Relaxed structures from a DFT study of a free-standing 1.71 nm thick (100) film of PtAl (P213); 14 atomic layers, both faces Al/Pt-terminated and cut 0.92 Å above the next Al/Pt layer

They can include metastable forms, forms that only their symmetry keeps from distorting, and reference structures, such as a clean host or a free molecule. Many lattices were held, and may come from another functional.

A film (14 Al and 14 Pt atoms), relaxed in PBEsol:
28
Lattice="4.8774 0 0 0 4.8774 0 0 0 30.6" pbc="T T F"
Al 0.783 1.754 7.673
Pt 1.671 4.133 7.722
Al 4.114 4.088 8.358
Pt 3.223 1.653 8.473
Pt 0.729 0.751 10.047
Al 1.697 3.167 10.019
Al 3.186 0.752 10.886
Pt 4.13 3.203 10.89
Al 0.745 1.683 12.435
Pt 1.679 4.118 12.421
Pt 3.184 1.688 13.32
Al 4.111 4.125 13.319
Pt 0.753 0.752 14.846
Al 1.681 3.197 14.854
Al 3.196 0.758 15.746
Pt 4.125 3.19 15.754
Al 0.766 1.686 17.281
Pt 1.694 4.127 17.28
Pt 3.199 1.679 18.179
Al 4.132 4.122 18.165
Pt 0.748 0.764 19.71
Al 1.691 3.191 19.714
Al 3.18 0.729 20.581
Pt 4.148 3.19 20.553
Pt 1.654 4.092 22.127
Al 0.763 1.649 22.242
Pt 3.206 1.695 22.878
Al 4.095 4.192 22.927

A film (14 Al and 14 Pt atoms), relaxed in r2SCAN:
28
Lattice="4.8774 0 0 0 4.8774 0 0 0 30.6" pbc="T T F"
Al 0.775 1.743 7.656
Pt 1.657 4.116 7.682
Al 4.107 4.089 8.348
Pt 3.221 1.647 8.446
Pt 0.743 0.761 10.035
Al 1.701 3.177 9.995
Al 3.192 0.761 10.874
Pt 4.128 3.213 10.871
Al 0.75 1.685 12.425
Pt 1.679 4.114 12.417
Pt 3.193 1.684 13.311
Al 4.115 4.124 13.315
Pt 0.757 0.755 14.847
Al 1.682 3.195 14.852
Al 3.195 0.756 15.748
Pt 4.12 3.193 15.753
Al 0.762 1.685 17.285
Pt 1.685 4.123 17.289
Pt 3.198 1.675 18.183
Al 4.128 4.124 18.175
Pt 0.749 0.775 19.729
Al 1.685 3.2 19.726
Al 3.177 0.738 20.605
Pt 4.135 3.2 20.565
Pt 1.657 4.086 22.154
Al 0.77 1.651 22.252
Pt 3.221 1.677 22.918
Al 4.102 4.182 22.944
